Relaxed surfaces of Ba4Ta6O19 (I23)

Miller indices refer to the conventional cell with roughly a = 9.6 Å. A slab's termination, or an adsorbate's site, needn't be the most stable one. Unless it was free, the lattice is the bulk crystal's, which may come from another functional.

A (100) slab with Ba8Ta2O12 beyond the crystal's formula (Ba24O88Ta26), relaxed in r2SCAN:
138
Lattice="9.6184 0 0 0 19.2369 0 0 0 27.3048" pbc="T T F"
O 3.353 10.005 7.625
O 6.353 9.237 7.657
Ba 2.828 12.516 8.343
Ba 6.857 6.739 8.431
Ba 6.516 16.032 8.414
Ba 3.044 3.212 8.467
O 0.239 12.936 8.464
O 9.25 15.908 8.48
O 0.386 3.318 8.622
O 9.38 6.301 8.588
Ta 4.844 9.623 8.602
O 4.969 1.796 9.237
O 4.621 17.452 9.215
O 4.505 7.854 9.294
O 5.087 11.417 9.271
Ta 9.576 14.425 9.548
Ta 0.046 4.815 9.712
O 7.623 4.604 9.837
Ba 8.12 11.234 9.822
O 7.6 14.163 9.836
O 1.974 14.623 9.795
O 2.047 5.09 9.888
Ba 1.487 7.967 9.881
Ba 1.451 17.584 9.938
Ba 8.19 1.689 9.987
O 4.791 4.818 10.04
O 4.827 14.411 9.994
O 6.024 9.607 10.876
O 3.544 9.634 11.036
O 3.314 12.408 11.046
O 6.339 16.395 11.049
Ta 4.802 17.71 11.035
O 3.493 19.234 11.049
Ta 4.796 1.507 11.051
O 3.259 2.841 11.081
O 6.296 6.825 11.074
O 9.605 9.617 11.099
O 6.108 19.233 11.068
O 9.613 19.221 11.124
Ta 3.29 14.484 11.238
Ta 6.328 4.741 11.283
Ta 4.78 8.009 11.34
Ta 4.823 11.225 11.316
O 9.599 13.081 11.27
O 0.012 15.734 11.268
O 9.595 3.512 11.357
Ta 3.251 4.796 11.435
O 0.028 6.118 11.357
Ta 6.357 14.414 11.376
O 6.276 2.809 11.513
O 3.319 16.422 11.475
O 3.289 6.828 11.607
O 6.34 12.403 11.558
O 4.801 4.827 12.637
O 4.812 14.408 12.601
Ba 1.472 1.533 12.749
Ba 1.449 11.08 12.654
O 2.024 14.209 12.719
Ta 0.049 14.4 12.668
Ba 8.09 17.733 12.66
O 1.992 4.596 12.846
O 7.571 5.03 12.767
Ba 8.206 8.086 12.753
O 7.645 14.631 12.786
Ta 9.558 4.815 12.898
O 4.99 17.786 13.148
O 4.559 1.446 13.153
O 5.07 8.215 13.215
O 4.632 11.063 13.221
O 9.441 12.983 14.084
O 0.261 15.831 14.09
O 9.369 3.363 14.152
O 0.181 6.26 14.156
Ta 4.748 19.231 14.407
O 6.801 0.214 14.459
O 2.836 9.416 14.518
O 2.762 19.016 14.537
Ba 6.281 3.276 14.556
Ba 3.281 6.313 14.645
Ta 4.858 9.646 14.637
O 6.833 9.837 14.586
Ba 3.396 15.96 14.552
O 0.003 9.638 14.703
Ba 6.259 12.966 14.651
O 9.61 19.219 14.667
O 1.531 11.643 15.747
O 8.098 17.218 15.698
O 1.467 2 15.791
O 8.128 7.624 15.83
Ta 8.06 0.013 15.87
O 4.786 1.298 15.948
Ta 1.547 9.632 15.929
O 4.838 17.928 15.948
Ta 1.518 0.068 16.022
O 4.821 8.312 16.037
O 4.79 10.965 16.035
Ta 0.014 12.821 15.989
Ta 9.589 16.037 15.965
Ta 8.099 9.563 16.067
O 8.068 1.968 16.223
O 1.299 4.813 16.236
O 4.803 4.825 16.181
O 4.796 14.429 16.206
O 1.487 17.221 16.231
Ta 9.605 3.302 16.254
O 8.302 4.812 16.255
Ta 9.611 6.336 16.269
O 1.53 7.651 16.255
O 8.123 11.638 16.259
O 8.353 14.412 16.269
O 1.215 14.439 16.429
Ba 3.38 3.121 17.318
O 0.018 9.635 17.311
O 9.6 19.228 17.265
Ba 6.26 6.463 17.367
Ba 6.296 16.079 17.424
O 6.856 18.956 17.417
O 2.814 0.205 17.467
O 6.783 9.423 17.51
O 2.79 9.883 17.469
Ba 3.311 12.812 17.483
Ta 4.855 19.231 17.593
Ta 4.766 9.621 17.757
O 0.278 12.629 18.034
O 9.314 16.192 18.011
O 0.16 3.013 18.068
O 9.43 6.594 18.09
O 5.195 1.491 18.683
Ta 0.034 14.423 18.703
O 4.571 17.745 18.717
Ba 7.854 1.598 18.838
O 4.441 8.138 18.825
O 5.049 11.111 18.841
Ba 1.707 8.015 18.891
Ba 2.048 17.308 18.874
Ba 7.638 11.531 18.962
O 1.544 14.809 19.648
O 8.162 14.042 19.68

A (100) slab with Ba8Ta2O12 beyond the crystal's formula (Ba24O88Ta26, net moment 1.1 μB), relaxed in r2SCAN:
138
Lattice="9.6184 0 0 0 19.2369 0 0 0 27.3048" pbc="T T F"
O 3.367 10.02 7.61
O 6.365 9.244 7.675
Ba 2.878 12.568 8.281
Ba 6.861 6.75 8.428
Ba 6.464 15.974 8.357
Ba 3.043 3.215 8.465
O 0.249 12.939 8.465
O 9.251 15.904 8.483
O 0.386 3.317 8.625
O 9.381 6.301 8.59
Ta 4.843 9.631 8.6
O 4.965 1.796 9.238
O 4.62 17.452 9.216
O 4.503 7.861 9.292
O 5.091 11.419 9.28
Ta 9.574 14.423 9.543
Ta 0.046 4.814 9.713
O 7.621 4.606 9.834
Ba 8.116 11.233 9.803
O 7.599 14.158 9.841
O 1.974 14.625 9.803
O 2.046 5.091 9.888
Ba 1.488 7.972 9.874
Ba 1.452 17.578 9.924
Ba 8.19 1.684 9.982
O 4.789 4.817 10.039
O 4.825 14.408 10.002
O 6.026 9.606 10.888
O 3.544 9.639 11.035
Ta 4.809 17.71 11.028
O 3.493 19.233 11.048
Ta 4.789 1.507 11.051
O 3.257 2.843 11.084
O 6.294 6.824 11.07
O 9.599 9.613 11.092
O 3.318 12.415 11.052
O 6.335 16.387 11.054
O 6.107 19.234 11.07
O 9.616 19.222 11.121
Ta 3.29 14.486 11.237
Ta 6.325 4.738 11.277
Ta 4.784 8.013 11.338
Ta 4.821 11.228 11.319
O 9.599 13.081 11.277
O 0.014 15.738 11.275
O 9.592 3.512 11.358
Ta 3.247 4.801 11.438
O 0.027 6.118 11.357
Ta 6.362 14.416 11.38
O 6.274 2.809 11.51
O 3.323 16.42 11.472
O 3.289 6.83 11.602
O 6.34 12.405 11.558
O 4.799 4.828 12.636
Ba 1.442 11.077 12.64
O 4.816 14.408 12.605
Ba 1.466 1.532 12.747
Ba 8.205 8.09 12.745
O 2.026 14.214 12.723
Ta 0.054 14.401 12.665
Ba 8.097 17.733 12.653
O 1.989 4.6 12.847
O 7.567 5.029 12.765
O 7.646 14.629 12.791
Ta 9.551 4.818 12.899
O 4.984 17.787 13.149
O 4.559 1.447 13.154
O 5.068 8.213 13.213
O 4.633 11.062 13.221
O 9.443 12.984 14.084
O 0.259 15.833 14.092
O 9.368 3.363 14.151
O 0.175 6.259 14.156
Ta 4.742 19.229 14.406
O 6.799 0.21 14.458
O 2.837 9.417 14.514
O 2.758 19.017 14.54
Ba 6.275 3.277 14.558
Ta 4.863 9.645 14.64
O 6.835 9.832 14.581
Ba 3.396 15.956 14.56
Ba 3.288 6.313 14.652
O 0.007 9.638 14.7
Ba 6.251 12.97 14.665
O 9.608 19.218 14.669
O 1.531 11.642 15.747
O 8.098 17.216 15.703
O 1.465 2 15.795
O 8.132 7.626 15.832
Ta 8.057 0.008 15.867
O 4.783 1.297 15.947
Ta 1.553 9.63 15.925
O 4.836 17.928 15.948
Ta 1.516 0.072 16.028
O 4.823 8.308 16.03
O 4.79 10.965 16.028
Ta 0.012 12.818 15.986
Ta 9.593 16.034 15.967
Ta 8.1 9.56 16.068
O 8.066 1.966 16.221
O 1.298 4.813 16.235
O 4.807 4.824 16.183
O 4.79 14.433 16.212
O 1.484 17.222 16.235
Ta 9.598 3.303 16.254
O 8.303 4.813 16.257
Ta -0.001 6.336 16.276
O 1.526 7.659 16.251
O 8.127 11.631 16.253
O 8.353 14.408 16.27
O 1.217 14.44 16.417
Ba 3.38 3.126 17.323
O 0.016 9.638 17.303
O 9.598 19.229 17.266
Ba 6.261 6.468 17.381
Ba 6.297 16.074 17.431
O 6.855 18.956 17.417
O 2.812 0.204 17.471
O 6.783 9.421 17.502
O 2.79 9.888 17.463
Ba 3.307 12.813 17.502
Ta 4.855 19.232 17.592
Ta 4.765 9.623 17.762
O 0.281 12.627 18.024
O 9.312 16.185 18.013
O 0.155 3.013 18.066
O 9.429 6.594 18.089
O 5.196 1.492 18.68
Ta 0.033 14.415 18.705
O 4.572 17.745 18.715
Ba 7.852 1.594 18.84
O 4.442 8.142 18.822
O 5.058 11.107 18.84
Ba 1.654 8.072 18.948
Ba 2.052 17.296 18.877
Ba 7.687 11.478 19.024
O 1.556 14.802 19.63
O 8.176 14.026 19.695
